Relaxed structures from a DFT study of cyclo[C(CH2CH3)CH2CH2CHCH] adsorbed on Rh(111)

They can include metastable forms and reference structures, such as a clean host or a free molecule. Learned potentials proposed many of the starting structures, and made any amorphous part.

A slab (C7H11Rh64), relaxed in rev-vdW-DF2 with the first 32 atoms held:
82
Lattice="10.7803 0 0 -5.3901 9.336 0 0 0 25" pbc="T T F"
Rh 0 1.556 6
Rh 2.695 1.556 6
Rh 5.39 1.556 6
Rh 8.085 1.556 6
Rh -1.347 3.89 6
Rh 1.347 3.89 6
Rh 4.043 3.89 6
Rh 6.738 3.89 6
Rh -2.695 6.224 6
Rh 0 6.224 6
Rh 2.695 6.224 6
Rh 5.39 6.224 6
Rh -4.043 8.558 6
Rh -1.348 8.558 6
Rh 1.348 8.558 6
Rh 4.043 8.558 6
Rh 1.347 0.778 8.2
Rh 4.043 0.778 8.2
Rh 6.738 0.778 8.2
Rh 9.433 0.778 8.2
Rh 0 3.112 8.2
Rh 2.695 3.112 8.2
Rh 5.39 3.112 8.2
Rh 8.085 3.112 8.2
Rh -1.347 5.446 8.2
Rh 1.347 5.446 8.2
Rh 4.043 5.446 8.2
Rh 6.738 5.446 8.2
Rh -2.695 7.78 8.2
Rh 0 7.78 8.2
Rh 2.695 7.78 8.2
Rh 5.39 7.78 8.2
Rh 0 0 10.361
Rh 2.694 0 10.36
Rh 5.386 0.001 10.362
Rh 8.079 0.005 10.357
Rh 1.342 2.34 10.359
Rh 4.043 2.34 10.359
Rh 9.422 2.342 10.361
Rh 6.736 2.356 10.378
Rh -0.018 4.672 10.372
Rh 2.694 4.672 10.361
Rh 5.394 4.671 10.368
Rh 8.07 4.679 10.382
Rh -4.042 7 10.373
Rh -1.376 6.988 10.404
Rh 1.338 7.004 10.364
Rh 4.059 6.992 10.382
Rh 8.08 1.539 12.518
Rh -0.003 1.562 12.522
Rh 2.688 1.575 12.52
Rh 5.381 1.563 12.523
Rh -1.327 3.888 12.533
Rh 1.351 3.899 12.528
Rh 4.022 3.883 12.522
Rh 0.011 6.231 12.534
Rh 2.684 6.229 12.531
Rh -4.057 8.602 12.521
Rh -1.335 8.582 12.529
Rh 1.347 8.563 12.526
Rh 4.026 8.575 12.528
Rh 6.758 3.864 12.611
Rh 5.349 6.25 12.559
Rh -2.691 6.278 12.718
H -1.687 3.539 14.542
C 6.75 5.643 14.505
H 5.731 6.082 14.632
C 6.97 4.209 14.676
H -3.712 8.406 14.822
H -1.149 8.689 14.767
C -2.86 6.416 14.865
H 6.159 3.62 15.121
C 8.375 4.042 15.255
H -0.852 5.625 15.356
C -3.028 7.798 15.458
C -1.914 5.464 15.597
C -1.734 8.559 15.706
H 3.456 0.23 16.1
H 8.379 3.362 16.122
H -3.564 7.676 16.424
H -1.076 8.029 16.411
H -2.031 5.65 16.684

A slab (C7H11Rh64), relaxed in rev-vdW-DF2 with the first 32 atoms held:
82
Lattice="10.7803 0 0 -5.3901 9.336 0 0 0 25" pbc="T T F"
Rh 0 1.556 6
Rh 2.695 1.556 6
Rh 5.39 1.556 6
Rh 8.085 1.556 6
Rh -1.347 3.89 6
Rh 1.347 3.89 6
Rh 4.043 3.89 6
Rh 6.738 3.89 6
Rh -2.695 6.224 6
Rh 0 6.224 6
Rh 2.695 6.224 6
Rh 5.39 6.224 6
Rh -4.043 8.558 6
Rh -1.348 8.558 6
Rh 1.348 8.558 6
Rh 4.043 8.558 6
Rh 1.347 0.778 8.2
Rh 4.043 0.778 8.2
Rh 6.738 0.778 8.2
Rh 9.433 0.778 8.2
Rh 0 3.112 8.2
Rh 2.695 3.112 8.2
Rh 5.39 3.112 8.2
Rh 8.085 3.112 8.2
Rh -1.347 5.446 8.2
Rh 1.347 5.446 8.2
Rh 4.043 5.446 8.2
Rh 6.738 5.446 8.2
Rh -2.695 7.78 8.2
Rh 0 7.78 8.2
Rh 2.695 7.78 8.2
Rh 5.39 7.78 8.2
Rh 2.686 0.004 10.361
Rh 5.388 0.004 10.36
Rh 8.079 0.018 10.385
Rh 10.768 0.009 10.366
Rh 1.324 2.333 10.373
Rh 4.043 2.333 10.367
Rh 6.755 2.326 10.398
Rh 9.416 2.345 10.382
Rh -2.693 4.663 10.366
Rh -0.017 4.663 10.37
Rh 2.683 4.665 10.357
Rh 5.395 4.659 10.368
Rh -1.354 7.001 10.358
Rh 1.34 7.005 10.364
Rh 4.032 7.01 10.358
Rh 6.73 7.002 10.362
Rh 2.686 1.562 12.529
Rh 5.367 1.556 12.531
Rh 1.349 3.903 12.521
Rh 4.021 3.893 12.527
Rh 6.704 3.916 12.53
Rh -0.017 6.227 12.523
Rh 2.684 6.214 12.52
Rh 5.371 6.229 12.525
Rh -2.706 6.253 12.521
Rh 1.314 8.548 12.528
Rh 4.038 8.521 12.521
Rh -4.049 8.553 12.527
Rh -1.366 8.565 12.524
Rh 0.016 1.551 12.56
Rh -1.383 3.919 12.612
Rh 8.086 1.51 12.746
C 9.347 2.073 14.539
H 7.035 4.231 14.546
H -0.422 1.62 14.663
C -1.631 3.519 14.67
H 1.055 8.396 14.752
C 8.168 1.33 14.911
H 3.61 8.672 14.896
H -0.813 4.095 15.122
H 6.167 2.157 15.344
C 7.746 3.716 15.255
C 2.911 9.283 15.508
C 7.226 2.306 15.609
C 1.604 8.531 15.713
H 7.763 4.398 16.12
H 1.782 7.526 16.12
H 0.921 9.068 16.388
H 8.799 0.071 16.493
H 7.315 2.129 16.7

A slab (C7H11Rh64), relaxed in rev-vdW-DF2 with the first 32 atoms held:
82
Lattice="10.7803 0 0 -5.3901 9.336 0 0 0 25" pbc="T T F"
Rh 0 1.556 6
Rh 2.695 1.556 6
Rh 5.39 1.556 6
Rh 8.085 1.556 6
Rh -1.347 3.89 6
Rh 1.347 3.89 6
Rh 4.043 3.89 6
Rh 6.738 3.89 6
Rh -2.695 6.224 6
Rh 0 6.224 6
Rh 2.695 6.224 6
Rh 5.39 6.224 6
Rh -4.043 8.558 6
Rh -1.348 8.558 6
Rh 1.348 8.558 6
Rh 4.043 8.558 6
Rh 1.347 0.778 8.2
Rh 4.043 0.778 8.2
Rh 6.738 0.778 8.2
Rh 9.433 0.778 8.2
Rh 0 3.112 8.2
Rh 2.695 3.112 8.2
Rh 5.39 3.112 8.2
Rh 8.085 3.112 8.2
Rh -1.347 5.446 8.2
Rh 1.347 5.446 8.2
Rh 4.043 5.446 8.2
Rh 6.738 5.446 8.2
Rh -2.695 7.78 8.2
Rh 0 7.78 8.2
Rh 2.695 7.78 8.2
Rh 5.39 7.78 8.2
Rh 8.082 0.005 10.365
Rh 1.349 2.326 10.372
Rh 4.036 2.33 10.359
Rh 6.73 2.335 10.358
Rh 9.431 2.335 10.365
Rh -2.701 4.693 10.382
Rh -0.009 4.676 10.363
Rh 2.687 4.67 10.36
Rh 5.385 4.678 10.365
Rh -4.045 7.012 10.369
Rh -1.356 7.014 10.367
Rh 1.336 7.01 10.36
Rh 4.038 7.01 10.357
Rh -5.367 9.326 10.401
Rh -2.7 9.326 10.382
Rh -0.024 9.332 10.379
Rh -0.025 1.577 12.536
Rh 2.677 1.589 12.526
Rh 5.397 1.572 12.517
Rh 8.073 1.565 12.53
Rh -1.357 3.895 12.531
Rh 1.33 3.906 12.528
Rh 4.032 3.897 12.524
Rh 6.726 3.883 12.528
Rh 0.006 6.229 12.525
Rh 2.673 6.224 12.52
Rh 5.351 6.209 12.517
Rh 1.338 8.563 12.529
Rh 4 8.572 12.523
Rh -2.701 6.198 12.553
Rh -1.349 8.601 12.628
Rh -4.106 8.55 12.709
H 3.113 1.485 14.54
C -2.922 7.723 14.527
H -2.788 6.623 14.649
H 5.298 6.63 14.706
C -1.799 8.643 14.69
C -4.186 8.351 14.846
C 3.013 0.611 15.248
H -0.884 8.252 15.15
H 0.855 1.152 15.258
H 4.498 8.107 15.275
C 5.436 7.527 15.359
C 1.526 0.328 15.554
H 3.577 0.953 16.132
H 1.391 0.178 16.642
C 5.621 7.021 16.797
H 6.547 6.434 16.891
H 4.779 6.376 17.08
H 5.667 7.85 17.518

A slab (C7H11Rh64), relaxed in rev-vdW-DF2 with the first 32 atoms held:
82
Lattice="10.7803 0 0 -5.3901 9.336 0 0 0 25" pbc="T T F"
Rh 0 1.556 6
Rh 2.695 1.556 6
Rh 5.39 1.556 6
Rh 8.085 1.556 6
Rh -1.347 3.89 6
Rh 1.347 3.89 6
Rh 4.043 3.89 6
Rh 6.738 3.89 6
Rh -2.695 6.224 6
Rh 0 6.224 6
Rh 2.695 6.224 6
Rh 5.39 6.224 6
Rh -4.043 8.558 6
Rh -1.348 8.558 6
Rh 1.348 8.558 6
Rh 4.043 8.558 6
Rh 1.347 0.778 8.2
Rh 4.043 0.778 8.2
Rh 6.738 0.778 8.2
Rh 9.433 0.778 8.2
Rh 0 3.112 8.2
Rh 2.695 3.112 8.2
Rh 5.39 3.112 8.2
Rh 8.085 3.112 8.2
Rh -1.347 5.446 8.2
Rh 1.347 5.446 8.2
Rh 4.043 5.446 8.2
Rh 6.738 5.446 8.2
Rh -2.695 7.78 8.2
Rh 0 7.78 8.2
Rh 2.695 7.78 8.2
Rh 5.39 7.78 8.2
Rh 2.694 0.004 10.361
Rh 5.394 0.002 10.367
Rh 8.07 0.011 10.382
Rh 10.762 0.004 10.372
Rh 1.338 2.335 10.364
Rh 4.059 2.324 10.382
Rh 6.738 2.332 10.373
Rh 9.404 2.32 10.404
Rh -0.005 4.669 10.362
Rh 2.689 4.672 10.357
Rh 5.39 4.668 10.361
Rh 8.084 4.667 10.36
Rh -1.348 7.008 10.359
Rh 1.346 7.023 10.378
Rh 4.032 7.01 10.361
Rh 6.731 7.008 10.359
Rh 0.011 1.562 12.534
Rh 2.683 1.56 12.531
Rh -1.336 3.914 12.529
Rh 1.347 3.894 12.526
Rh 4.026 3.906 12.528
Rh 6.723 3.933 12.521
Rh -2.703 6.243 12.52
Rh -0.01 6.231 12.523
Rh 2.69 6.207 12.518
Rh 5.387 6.23 12.522
Rh -4.039 8.566 12.528
Rh -1.369 8.55 12.522
Rh 4.062 8.556 12.534
Rh 5.348 1.581 12.559
Rh 1.367 8.531 12.611
Rh 8.088 1.609 12.717
C 6.745 0.968 14.504
H 3.705 8.21 14.543
H 5.724 1.406 14.631
C 1.579 8.87 14.676
H 7.05 3.731 14.818
H -1.168 4.023 14.772
C 7.912 1.744 14.864
H 0.77 8.279 15.123
C 2.985 8.709 15.256
H 9.922 0.961 15.357
C 7.735 3.125 15.456
C 8.86 0.797 15.598
C -1.757 3.894 15.709
H -1.964 4.901 16.097
H 2.991 8.028 16.123
H 7.196 3 16.419
H -1.099 3.37 16.419
H 8.74 0.983 16.685

A slab (C7H11Rh64), relaxed in rev-vdW-DF2 with the first 32 atoms held:
82
Lattice="10.7803 0 0 -5.3901 9.336 0 0 0 25" pbc="T T F"
Rh 0 1.556 6
Rh 2.695 1.556 6
Rh 5.39 1.556 6
Rh 8.085 1.556 6
Rh -1.347 3.89 6
Rh 1.347 3.89 6
Rh 4.043 3.89 6
Rh 6.738 3.89 6
Rh -2.695 6.224 6
Rh 0 6.224 6
Rh 2.695 6.224 6
Rh 5.39 6.224 6
Rh -4.043 8.558 6
Rh -1.348 8.558 6
Rh 1.348 8.558 6
Rh 4.043 8.558 6
Rh 1.347 0.778 8.2
Rh 4.043 0.778 8.2
Rh 6.738 0.778 8.2
Rh 9.433 0.778 8.2
Rh 0 3.112 8.2
Rh 2.695 3.112 8.2
Rh 5.39 3.112 8.2
Rh 8.085 3.112 8.2
Rh -1.347 5.446 8.2
Rh 1.347 5.446 8.2
Rh 4.043 5.446 8.2
Rh 6.738 5.446 8.2
Rh -2.695 7.78 8.2
Rh 0 7.78 8.2
Rh 2.695 7.78 8.2
Rh 5.39 7.78 8.2
Rh 2.696 0.004 10.357
Rh 10.761 0.002 10.37
Rh 1.341 2.346 10.356
Rh 4.036 2.338 10.366
Rh 6.732 2.333 10.361
Rh 9.419 2.335 10.366
Rh -2.699 4.674 10.361
Rh 0.001 4.689 10.375
Rh 2.69 4.686 10.369
Rh 5.382 4.673 10.358
Rh -1.344 7.006 10.366
Rh 1.353 7.011 10.382
Rh 4.027 7.001 10.364
Rh 6.728 7.009 10.363
Rh 0.008 9.331 10.385
Rh 2.669 9.324 10.4
Rh -0.004 1.57 12.526
Rh 2.671 1.571 12.522
Rh 5.377 1.589 12.529
Rh 8.079 1.575 12.528
Rh -1.355 3.895 12.531
Rh 1.345 3.885 12.52
Rh 4.037 3.903 12.523
Rh 6.737 3.901 12.523
Rh -2.712 6.23 12.527
Rh 5.404 6.218 12.521
Rh -4.049 8.571 12.526
Rh -1.397 8.583 12.522
Rh 4.064 8.566 12.531
Rh -0.028 6.218 12.551
Rh 2.721 6.239 12.62
Rh 1.286 8.584 12.752
C 1.148 7.213 14.548
H 4.164 8.154 14.535
H 0.252 6.561 14.667
C 2.5 6.665 14.676
H 5.353 1.891 14.759
C 1.089 8.604 14.917
H -1.055 8.873 14.909
H 2.595 5.671 15.133
C 3.37 7.787 15.25
H 8.194 0.595 15.35
C -0.175 9.176 15.518
C 2.406 8.938 15.611
C 5.213 1.348 15.721
H 4.257 1.692 16.143
H 3.967 7.438 16.108
H 6.028 1.675 16.384
H -0.312 8.683 16.504
H 2.215 8.943 16.703
